Relaxed structures from a DFT study of AlH3I adsorbed on Al-terminated Al3Ta(110)

They can include metastable forms and reference structures, such as a clean host or a free molecule. Learned potentials proposed many of the starting structures, and made any amorphous part.

A slab (Al67H3ITa18), relaxed in rev-vdW-DF2 with the first 48 atoms held:
89
Lattice="10.8783 0 0 -2.7196 12.8247 0 0 0 25" pbc="T T F"
Al 1.36 2.138 6
Al 4.079 2.138 6
Al 6.799 2.138 6
Al 9.518 2.138 6
Al -1.36 6.412 6
Al 1.36 6.412 6
Al 4.079 6.412 6
Al 6.799 6.412 6
Al -1.36 10.687 6
Al 1.36 10.687 6
Al 4.079 10.687 6
Al 6.799 10.687 6
Al 0 0 7.36
Ta 2.72 0 7.36
Al 5.439 0 7.36
Ta 8.159 0 7.36
Ta 0 4.275 7.36
Al 2.72 4.275 7.36
Ta 5.439 4.275 7.36
Al 8.159 4.275 7.36
Al 0 8.55 7.36
Ta 2.72 8.55 7.36
Al 5.439 8.55 7.36
Ta 8.159 8.55 7.36
Al 1.36 2.138 8.72
Al 4.079 2.138 8.72
Al 6.799 2.138 8.72
Al 9.518 2.138 8.72
Al -1.36 6.412 8.72
Al 1.36 6.412 8.72
Al 4.079 6.412 8.72
Al 6.799 6.412 8.72
Al -1.36 10.687 8.72
Al 1.36 10.687 8.72
Al 4.079 10.687 8.72
Al 6.799 10.687 8.72
Ta 0 0 10.079
Al 2.72 0 10.079
Ta 5.439 0 10.079
Al 8.159 0 10.079
Al 0 4.275 10.079
Ta 2.72 4.275 10.079
Al 5.439 4.275 10.079
Ta 8.159 4.275 10.079
Ta 0 8.55 10.079
Al 2.72 8.55 10.079
Ta 5.439 8.55 10.079
Al 8.159 8.55 10.079
Al 1.358 2.129 11.418
Al 4.08 2.139 11.419
Al 6.798 2.148 11.42
Al 9.515 2.139 11.423
Al -1.359 6.414 11.411
Al 1.358 6.407 11.398
Al 4.08 6.404 11.4
Al 6.8 6.417 11.444
Al -1.359 10.684 11.439
Al 1.357 10.695 11.404
Al 4.08 10.693 11.401
Al 6.798 10.684 11.42
Ta 8.17 8.548 12.708
Ta 0.003 4.284 12.794
Ta 5.433 4.294 12.808
Ta 2.715 8.547 12.766
Ta 0.006 12.819 12.796
Ta 5.429 12.818 12.804
Al 5.44 8.549 12.922
Al 5.436 0.012 13.001
Al 2.718 4.264 12.997
Al 0.002 8.559 12.956
Al 8.156 4.336 13.094
Al 8.159 12.763 13.088
Al 1.375 6.414 14.024
Al 4.065 6.418 14.026
Al 1.366 10.689 14.035
Al 4.047 10.684 14.027
Al 1.351 2.135 14.055
Al 4.079 2.139 14.055
Al 6.804 2.144 14.059
Al 9.52 2.141 14.057
Al -1.328 6.449 14.107
Al 6.74 10.64 14.135
Al 6.777 6.522 14.194
Al -1.334 10.639 14.181
Al 8.043 8.684 15.422
H 6.84 7.321 15.777
H 6.874 9.926 15.825
H -1.647 10.11 15.794
I -1.149 7.138 16.895

A slab (Al67H3ITa18), relaxed in rev-vdW-DF2 with the first 48 atoms held:
89
Lattice="10.8783 0 0 -2.7196 12.8247 0 0 0 25" pbc="T T F"
Al 1.36 2.138 6
Al 4.079 2.138 6
Al 6.799 2.138 6
Al 9.518 2.138 6
Al -1.36 6.412 6
Al 1.36 6.412 6
Al 4.079 6.412 6
Al 6.799 6.412 6
Al -1.36 10.687 6
Al 1.36 10.687 6
Al 4.079 10.687 6
Al 6.799 10.687 6
Al 0 0 7.36
Ta 2.72 0 7.36
Al 5.439 0 7.36
Ta 8.159 0 7.36
Ta 0 4.275 7.36
Al 2.72 4.275 7.36
Ta 5.439 4.275 7.36
Al 8.159 4.275 7.36
Al 0 8.55 7.36
Ta 2.72 8.55 7.36
Al 5.439 8.55 7.36
Ta 8.159 8.55 7.36
Al 1.36 2.138 8.72
Al 4.079 2.138 8.72
Al 6.799 2.138 8.72
Al 9.518 2.138 8.72
Al -1.36 6.412 8.72
Al 1.36 6.412 8.72
Al 4.079 6.412 8.72
Al 6.799 6.412 8.72
Al -1.36 10.687 8.72
Al 1.36 10.687 8.72
Al 4.079 10.687 8.72
Al 6.799 10.687 8.72
Ta 0 0 10.079
Al 2.72 0 10.079
Ta 5.439 0 10.079
Al 8.159 0 10.079
Al 0 4.275 10.079
Ta 2.72 4.275 10.079
Al 5.439 4.275 10.079
Ta 8.159 4.275 10.079
Ta 0 8.55 10.079
Al 2.72 8.55 10.079
Ta 5.439 8.55 10.079
Al 8.159 8.55 10.079
Al 1.362 2.136 11.413
Al 4.076 2.133 11.416
Al 6.795 2.132 11.411
Al 9.513 2.142 11.399
Al -1.356 6.414 11.425
Al 1.361 6.407 11.412
Al 4.077 6.414 11.403
Al 6.799 6.422 11.404
Al -1.356 10.684 11.418
Al 1.362 10.689 11.412
Al 4.082 10.691 11.407
Al 6.8 10.685 11.411
Ta 5.43 4.271 12.777
Ta 2.734 8.556 12.771
Ta 8.154 8.55 12.784
Ta 0.012 12.821 12.788
Ta 5.438 12.811 12.779
Ta -0.02 4.273 12.87
Al 8.12 4.326 12.927
Al 2.72 4.275 13.031
Al -0.001 8.552 13.029
Al 5.444 8.565 12.991
Al -2.7 12.781 13.004
Al 2.725 12.823 13.013
Al 9.507 2.011 14.009
Al 6.801 2.143 14.049
Al 4.122 6.43 14.026
Al 6.775 6.432 14.037
Al 4.079 10.68 14.045
Al 1.394 2.073 14.087
Al 4.101 2.126 14.051
Al 1.46 6.526 14.097
Al 9.449 6.48 14.131
Al -1.353 10.681 14.065
Al 1.365 10.683 14.053
Al 6.805 10.678 14.055
H 9.957 3.839 14.45
Al 0.174 4.875 15.563
H 1.305 6.13 15.848
H -1.171 5.887 15.896
I 0.712 2.949 17.192

A slab (Al67H3ITa18), relaxed in rev-vdW-DF2 with the first 48 atoms held:
89
Lattice="10.8783 0 0 -2.7196 12.8247 0 0 0 25" pbc="T T F"
Al 1.36 2.138 6
Al 4.079 2.138 6
Al 6.799 2.138 6
Al 9.518 2.138 6
Al -1.36 6.412 6
Al 1.36 6.412 6
Al 4.079 6.412 6
Al 6.799 6.412 6
Al -1.36 10.687 6
Al 1.36 10.687 6
Al 4.079 10.687 6
Al 6.799 10.687 6
Al 0 0 7.36
Ta 2.72 0 7.36
Al 5.439 0 7.36
Ta 8.159 0 7.36
Ta 0 4.275 7.36
Al 2.72 4.275 7.36
Ta 5.439 4.275 7.36
Al 8.159 4.275 7.36
Al 0 8.55 7.36
Ta 2.72 8.55 7.36
Al 5.439 8.55 7.36
Ta 8.159 8.55 7.36
Al 1.36 2.138 8.72
Al 4.079 2.138 8.72
Al 6.799 2.138 8.72
Al 9.518 2.138 8.72
Al -1.36 6.412 8.72
Al 1.36 6.412 8.72
Al 4.079 6.412 8.72
Al 6.799 6.412 8.72
Al -1.36 10.687 8.72
Al 1.36 10.687 8.72
Al 4.079 10.687 8.72
Al 6.799 10.687 8.72
Ta 0 0 10.079
Al 2.72 0 10.079
Ta 5.439 0 10.079
Al 8.159 0 10.079
Al 0 4.275 10.079
Ta 2.72 4.275 10.079
Al 5.439 4.275 10.079
Ta 8.159 4.275 10.079
Ta 0 8.55 10.079
Al 2.72 8.55 10.079
Ta 5.439 8.55 10.079
Al 8.159 8.55 10.079
Al 1.361 2.147 11.403
Al 4.082 2.139 11.404
Al 6.796 2.132 11.411
Al 9.514 2.139 11.426
Al -1.36 6.412 11.413
Al 1.357 6.416 11.411
Al 4.073 6.414 11.411
Al 6.799 6.408 11.416
Al -1.356 10.682 11.411
Al 1.362 10.684 11.417
Al 4.078 10.687 11.414
Al 6.805 10.692 11.4
Ta 0.004 4.284 12.786
Ta 5.424 4.274 12.769
Ta 2.707 8.546 12.785
Ta 8.159 8.538 12.781
Ta 0.007 12.82 12.777
Al 0.039 0.055 12.926
Ta 5.46 12.823 12.87
Al 2.716 4.291 12.991
Al 8.157 4.276 13.03
Al -0.007 8.549 13.011
Al 5.419 8.503 13.003
Al 2.718 12.823 13.03
Al 1.383 2.159 14.037
Al 4.035 2.153 14.027
Al 1.355 6.411 14.048
Al 6.803 10.56 14.011
Al -1.361 10.693 14.049
Al 6.698 2.246 14.096
Al 9.591 2.211 14.133
Al 4.076 6.401 14.055
Al 6.792 6.401 14.061
Al 9.513 6.41 14.055
Al 4.043 10.621 14.085
Al 1.341 10.675 14.053
H 6.38 12.398 14.442
Al 7.989 0.6 15.562
H 6.859 1.858 15.845
H 9.331 1.624 15.888
I 4.755 11.522 17.217

A slab (Al67H3ITa18), relaxed in rev-vdW-DF2 with the first 48 atoms held:
89
Lattice="10.8783 0 0 -2.7196 12.8247 0 0 0 25" pbc="T T F"
Al 1.36 2.138 6
Al 4.079 2.138 6
Al 6.799 2.138 6
Al 9.518 2.138 6
Al -1.36 6.412 6
Al 1.36 6.412 6
Al 4.079 6.412 6
Al 6.799 6.412 6
Al -1.36 10.687 6
Al 1.36 10.687 6
Al 4.079 10.687 6
Al 6.799 10.687 6
Al 0 0 7.36
Ta 2.72 0 7.36
Al 5.439 0 7.36
Ta 8.159 0 7.36
Ta 0 4.275 7.36
Al 2.72 4.275 7.36
Ta 5.439 4.275 7.36
Al 8.159 4.275 7.36
Al 0 8.55 7.36
Ta 2.72 8.55 7.36
Al 5.439 8.55 7.36
Ta 8.159 8.55 7.36
Al 1.36 2.138 8.72
Al 4.079 2.138 8.72
Al 6.799 2.138 8.72
Al 9.518 2.138 8.72
Al -1.36 6.412 8.72
Al 1.36 6.412 8.72
Al 4.079 6.412 8.72
Al 6.799 6.412 8.72
Al -1.36 10.687 8.72
Al 1.36 10.687 8.72
Al 4.079 10.687 8.72
Al 6.799 10.687 8.72
Ta 0 0 10.079
Al 2.72 0 10.079
Ta 5.439 0 10.079
Al 8.159 0 10.079
Al 0 4.275 10.079
Ta 2.72 4.275 10.079
Al 5.439 4.275 10.079
Ta 8.159 4.275 10.079
Ta 0 8.55 10.079
Al 2.72 8.55 10.079
Ta 5.439 8.55 10.079
Al 8.159 8.55 10.079
Al 1.361 2.141 11.414
Al 4.081 2.142 11.416
Al 6.798 2.136 11.416
Al 9.521 2.132 11.418
Al -1.358 6.413 11.409
Al 1.357 6.407 11.409
Al 4.078 6.411 11.412
Al 6.795 6.415 11.414
Al -1.361 10.681 11.396
Al 1.361 10.684 11.397
Al 4.079 10.695 11.421
Al 6.796 10.688 11.421
Ta 0.003 4.288 12.779
Ta 5.428 4.284 12.784
Ta 2.707 8.55 12.774
Ta 8.167 8.556 12.774
Ta 0.008 12.823 12.779
Al -2.688 12.783 12.944
Ta 5.458 12.816 12.894
Al 2.714 4.274 13.015
Al 8.147 4.326 12.995
Al -0.002 8.53 12.984
Al 5.447 8.541 13.02
Al 2.72 12.82 13.016
Al 9.518 2.252 14.044
Al 1.362 6.421 14.047
Al -1.339 10.662 14.026
Al 1.324 10.664 14.017
Al 1.353 2.129 14.057
Al 4.059 2.145 14.055
Al 6.772 2.229 14.07
Al -1.363 6.424 14.053
Al 4.074 6.42 14.055
Al 6.798 6.424 14.06
Al 4.018 10.566 14.121
Al 6.849 10.617 14.126
H 8.983 0.354 14.528
Al 4.903 12.491 15.623
H 3.991 11.021 15.816
H 6.977 0.8 16.551
I 6.983 11.329 16.907
